Crystal record: Zn3PdGa2Al3 (P-62m)

This crystal was built from Mg3PdGa2Al3 (P-62m; itself a constructed crystal) by replacing Mg by Zn.

How was it computed?
The geometry is from PBEsol (our DFT code, 420 eV cutoff) under symmetry constraints. Values from the hybrid HSE06 (our DFT code), the machine-learned potential PET-MAD-S 1.6 and r2SCAN-L (VASP) follow a separate relaxation.

Computing times, on virtual CPUs of a shared AMD EPYC server
Method | k-points | One run
PBEsol (our DFT code) | 5×5×8 | 24 s on 1 CPU
r2SCAN (our DFT code) | 5×5×8 | 28 s on 1 CPU
r2SCAN-L (VASP) | 5×5×8 | not given
HSE06 (our DFT code) | 5×5×8 | 1.9 min on 4 CPUs
PET-MAD-S 1.6 | n/a | under 1 s on 1 CPU
One run is the wall time to compute the 9-atom cell from scratch, at fixed geometry with those k-points, plus any analysis of its bands, orbitals and charges, which differs between methods.

The cell's proportions changed by 27% as it relaxed. HSE06 tends to make a metal's bands too wide and its moments too large, so a GGA is often nearer to measurement. r2SCAN-L is an orbital-free form of r2SCAN, which takes the density's Laplacian in place of the kinetic energy density. The density of states is a broadened average over interpolated bands, and can be 20% or more from the value at the Fermi level itself.

What does the calculation predict?
Method | Formation energy (eV/atom) | Volume per atom (Å³) | Density of states at E_F (states/eV per atom) | Highest phonon at Γ (cm⁻¹)
PBEsol | −0.155 | 15.68 | 0.33 | 281
HSE06 | −0.189 | 16.19 | 0.29 | 271
PET-MAD-S 1.6 | −0.129 | 15.90 | n/a | 274
r2SCAN-L | −0.101 | 15.95 | 0.34 | n/a

It has no band gap in PBEsol. It has none in HSE06 either. With 7×7×11 k-points in place of 5×5×8, PBEsol gives a density of states at E_F of 0.37 states/eV per atom.

What is known of its stability?
At 0 K, PBEsol finds it unstable against strain.

Where are the atoms?
Hexagonal, P-62m (No. 189), with a = 7.147 Å, c = 3.191 Å
Zn 3f (0, 0.6280, 0)
Al 3g (0, 0.2795, 1/2)
Ga 2d (1/3, 2/3, 1/2)
Pd 1a (0, 0, 0)